Relaxed surfaces of SiGeO2Sc2 (P-4m2)

Miller indices refer to the conventional cell with roughly a = 3.7 Å, c = 6.8 Å. A slab's termination, or an adsorbate's site, needn't be the most stable one. Unless it was free, the lattice is the bulk crystal's, which may come from another functional.

A (101) slab (5 Ge, 10 O, 10 Sc and 5 Si atoms), relaxed in r2SCAN with the first 12 atoms held:
30
Lattice="3.6682 0 0 0 7.7419 0 0 0 29.4365" pbc="T T F"
Sc 1.834 0.407 11.834
O 0 1.264 12.296
Ge 1.834 5.135 12.296
O 1.834 0.395 13.911
Si 0 4.266 13.911
Sc 0 1.252 14.372
Sc 1.834 6.411 15.065
Ge 1.834 3.397 15.526
O 0 7.268 15.526
Si 0 2.528 17.141
O 1.834 6.399 17.141
Sc 0 7.255 17.602
O 1.834 3.974 7.41
Si 0 7.653 7.59
Sc 0 4.737 7.914
Sc 1.834 2.235 8.543
O 0 3.031 9.039
Ge 1.834 6.939 9.025
O 1.834 2.133 10.633
Si 0 6.001 10.659
Sc 0 2.985 11.121
Sc 1.834 4.676 18.313
Ge 1.834 1.648 18.798
O 0 5.529 18.802
Si 0 0.722 20.448
O 1.834 4.628 20.396
Sc 0 5.434 20.885
Sc 1.834 2.934 21.536
Ge 1.834 7.738 21.88
O 0 3.702 22.039

A (100) slab (8 Ge, 16 O, 16 Sc and 8 Si atoms), relaxed in r2SCAN:
48
Lattice="3.6682 0 0 0 13.6353 0 0 0 29.573" pbc="T T F"
O 1.834 10.188 7.487
Sc 0 11.105 7.61
Ge 1.834 13.537 7.598
O 0 3.232 9.014
Sc 1.834 2.354 9.143
Si 0 13.551 9.202
Sc 1.834 9.278 9.367
O 0 10.258 9.395
Si 0 6.916 9.578
Sc 0 4.321 10.789
O 1.834 3.386 10.894
Ge 1.834 13.608 11.075
Ge 1.834 6.791 11.171
O 1.834 10.197 11.236
Sc 0 11.21 11.266
O 0 3.476 12.738
Sc 1.834 2.488 12.771
Si 0 0.075 12.974
Si 0 6.932 13.012
Sc 1.834 9.315 13.128
O 0 10.318 13.115
O 1.834 3.449 14.605
Sc 0 4.438 14.588
Ge 1.834 0.024 14.672
Ge 1.834 6.842 14.901
O 1.834 10.267 14.968
Sc 0 11.256 14.985
Sc 1.834 2.497 16.445
O 0 3.5 16.458
Si 0 0.114 16.561
Si 0 6.892 16.599
Sc 1.834 9.305 16.802
O 0 10.294 16.835
O 1.834 3.379 18.337
Sc 0 4.392 18.307
Ge 1.834 13.609 18.402
Ge 1.834 6.79 18.498
O 1.834 10.203 18.679
Sc 0 11.138 18.784
Si 0 0.098 19.995
Sc 1.834 2.461 20.206
O 0 3.441 20.178
Si 0 6.733 20.371
Sc 1.834 9.172 20.43
O 0 10.049 20.559
Sc 0 4.287 21.963
Ge 1.834 6.72 21.975
O 1.834 3.371 22.086

A (102) slab (5 Ge, 10 O, 10 Sc and 5 Si atoms), relaxed in r2SCAN with the first 10 atoms held:
30
Lattice="3.6682 0 0 0 10.0152 0 0 0 26.1369" pbc="T T F"
Si 0 4.641 11.196
O 0 9.649 11.196
Ge 1.834 3.297 12.444
O 1.834 8.305 12.444
Sc 1.834 6.299 12.98
Sc 0 8.967 13.157
Si 0 1.954 13.693
O 0 6.961 13.693
Ge 1.834 0.61 14.941
O 1.834 5.618 14.941
O 1.834 3.671 7.499
Ge 1.834 8.717 7.544
Sc 1.834 1.671 8.102
Sc 0 4.263 8.235
Si 0 7.433 8.445
O 0 2.237 8.672
Ge 1.834 6.068 9.917
O 1.834 1.032 10.011
Sc 1.834 8.977 10.507
Sc 0 1.649 10.74
Sc 1.834 3.602 15.395
Sc 0 6.295 15.63
O 0 4.219 16.122
Si 0 9.213 16.213
O 1.834 3.015 17.464
Ge 1.834 7.863 17.723
Sc 1.834 0.996 17.92
Sc 0 3.595 18.033
Si 0 6.543 18.546
O 0 1.591 18.652

A (001) slab (2 Ge, 4 O, 4 Sc and 2 Si atoms), relaxed in r2SCAN with the first 5 atoms held:
12
Lattice="3.6682 0 0 0 3.6682 0 0 0 26.0995" pbc="T T F"
Si 0 0 11.832
Ge 1.834 1.834 11.832
Sc 0 1.834 14.268
O 0 0 15.241
O 1.834 1.834 15.241
Sc 0 1.834 7.613
O 0 0 8.424
O 1.834 1.834 8.432
Sc 1.834 0 9.522
Sc 1.834 0 16.199
Si 0 0 18.645
Ge 1.834 1.834 18.833
